Relaxed crystal structures

GaGeBr (Cmcm), relaxed in r2SCAN:
{"group": "Cmcm", "cell": {"a": 4.267, "b": 20.066, "c": 3.884}, "sites": [["Ga", "4c", 0, 0.0958, 0.25], ["Ge", "4c", 0, 0.5369, 0.25], ["Br", "4c", 0, 0.8222, 0.25]]}

GaGeBr (Cmcm), relaxed in HSEsol:
{"group": "Cmcm", "cell": {"a": 4.246, "b": 20.04, "c": 3.845}, "sites": [["Ga", "4c", 0, 0.0953, 0.25], ["Ge", "4c", 0, 0.5369, 0.25], ["Br", "4c", 0, 0.8233, 0.25]]}

LiGeSbTe3 (P3m1), relaxed in r2SCAN:
{"group": "P3m1", "cell": {"a": 4.277, "c": 10.71}, "sites": [["Li", "1a", 0, 0, 0], ["Ge", "1b", "1/3", "2/3", 0.3167], ["Sb", "1c", "2/3", "1/3", 0.6713], ["Te", "1a", 0, 0, 0.5037], ["Te", "1b", "1/3", "2/3", 0.8458], ["Te", "1c", "2/3", "1/3", 0.1772]]}

LiGeSbTe3 (Imm2), relaxed in r2SCAN:
{"group": "Imm2", "cell": {"a": 4.286, "b": 6.016, "c": 13.092}, "sites": [["Li", "2a", 0, 0, 0], ["Ge", "2a", 0, 0, 0.3331], ["Sb", "2a", 0, 0, 0.6722], ["Te", "2b", 0, 0.5, 1.01], ["Te", "2b", 0, 0.5, 0.3442], ["Te", "2b", 0, 0.5, 0.6835]]}

LiGeSbTe3 (Cm), no spin, relaxed in r2SCAN:
{"group": "Im", "cell": {"a": 6.108, "b": 4.292, "c": 13.128, "beta": 91.95}, "sites": [["Li", "2a", 0, 0, 0], ["Ge", "2a", 0.0214, 0, 0.3357], ["Sb", "2a", 0.0102, 0, 0.6737], ["Te", "2a", 0.4876, 0, 0.0146], ["Te", "2a", 0.4706, 0, 0.3489], ["Te", "2a", 0.4823, 0, 0.6874]]}
